Relaxed crystal structures

CaPb7Ti8O24 (Pm-3m), relaxed in HSE06:
{"group": "Pm-3m", "cell": {"a": 7.826}, "sites": [["Ca", "1a", 0, 0, 0], ["Pb", "1b", 0.5, 0.5, 0.5], ["Pb", "3c", 0, 0.5, 0.5], ["Pb", "3d", 0.5, 0, 0], ["Ti", "8g", 0.2486, 0.2486, 0.2486], ["O", "12i", 0, 0.2462, 0.2462], ["O", "12j", 0.5, 0.2487, 0.2487]]}

Pb7ZnTi8O24 (Pm-3m), relaxed in HSE06:
{"group": "Pm-3m", "cell": {"a": 7.813}, "sites": [["Pb", "1a", 0, 0, 0], ["Pb", "3c", 0, 0.5, 0.5], ["Pb", "3d", 0.5, 0, 0], ["Zn", "1b", 0.5, 0.5, 0.5], ["Ti", "8g", 0.2523, 0.2523, 0.2523], ["O", "12i", 0, 0.2519, 0.2519], ["O", "12j", 0.5, 0.2546, 0.2546]]}

Pb8Ti7GeO24 (Pm-3m), relaxed in HSE06:
{"group": "Pm-3m", "cell": {"a": 7.822}, "sites": [["Pb", "8g", 0.2512, 0.2512, 0.2512], ["Ti", "1a", 0, 0, 0], ["Ti", "3c", 0, 0.5, 0.5], ["Ti", "3d", 0.5, 0, 0], ["Ge", "1b", 0.5, 0.5, 0.5], ["O", "6e", 0.2505, 0, 0], ["O", "6f", 0.2547, 0.5, 0.5], ["O", "12h", 0.2508, 0.5, 0]]}

Pb8ZrTi7O24 (Pm-3m), relaxed in HSE06:
{"group": "Pm-3m", "cell": {"a": 7.905}, "sites": [["Pb", "8g", 0.2538, 0.2538, 0.2538], ["Zr", "1a", 0, 0, 0], ["Ti", "1b", 0.5, 0.5, 0.5], ["Ti", "3c", 0, 0.5, 0.5], ["Ti", "3d", 0.5, 0, 0], ["O", "6e", 0.2598, 0, 0], ["O", "6f", 0.2514, 0.5, 0.5], ["O", "12h", 0.2519, 0.5, 0]]}

Pb7CdTi8O24 (Pm-3m), relaxed in HSE06:
{"group": "Pm-3m", "cell": {"a": 7.823}, "sites": [["Pb", "1a", 0, 0, 0], ["Pb", "3c", 0, 0.5, 0.5], ["Pb", "3d", 0.5, 0, 0], ["Cd", "1b", 0.5, 0.5, 0.5], ["Ti", "8g", 0.2515, 0.2515, 0.2515], ["O", "12i", 0, 0.2513, 0.2513], ["O", "12j", 0.5, 0.2532, 0.2532]]}

SrPb7Ti8O24 (Pm-3m), relaxed in HSE06:
{"group": "Pm-3m", "cell": {"a": 7.839}, "sites": [["Sr", "1a", 0, 0, 0], ["Pb", "1b", 0.5, 0.5, 0.5], ["Pb", "3c", 0, 0.5, 0.5], ["Pb", "3d", 0.5, 0, 0], ["Ti", "8g", 0.2495, 0.2495, 0.2495], ["O", "12i", 0, 0.2481, 0.2481], ["O", "12j", 0.5, 0.2495, 0.2495]]}

Pb7MgTi8O24 (Pm-3m), relaxed in HSE06:
{"group": "Pm-3m", "cell": {"a": 7.814}, "sites": [["Pb", "1a", 0, 0, 0], ["Pb", "3c", 0, 0.5, 0.5], ["Pb", "3d", 0.5, 0, 0], ["Mg", "1b", 0.5, 0.5, 0.5], ["Ti", "8g", 0.2522, 0.2522, 0.2522], ["O", "12i", 0, 0.252, 0.252], ["O", "12j", 0.5, 0.2553, 0.2553]]}

Pb8Ti7SiO24 (Pm-3m), relaxed in HSE06:
{"group": "Pm-3m", "cell": {"a": 7.792}, "sites": [["Pb", "8g", 0.2535, 0.2535, 0.2535], ["Ti", "1a", 0, 0, 0], ["Ti", "3c", 0, 0.5, 0.5], ["Ti", "3d", 0.5, 0, 0], ["Si", "1b", 0.5, 0.5, 0.5], ["O", "6e", 0.2513, 0, 0], ["O", "6f", 0.2633, 0.5, 0.5], ["O", "12h", 0.2519, 0.5, 0]]}

Pb8Ti7SnO24 (Pm-3m), relaxed in HSE06:
{"group": "Pm-3m", "cell": {"a": 7.883}, "sites": [["Pb", "8g", 0.2472, 0.2472, 0.2472], ["Ti", "1a", 0, 0, 0], ["Ti", "3c", 0, 0.5, 0.5], ["Ti", "3d", 0.5, 0, 0], ["Sn", "1b", 0.5, 0.5, 0.5], ["O", "6e", 0.249, 0, 0], ["O", "6f", 0.2426, 0.5, 0.5], ["O", "12h", 0.2487, 0.5, 0]]}
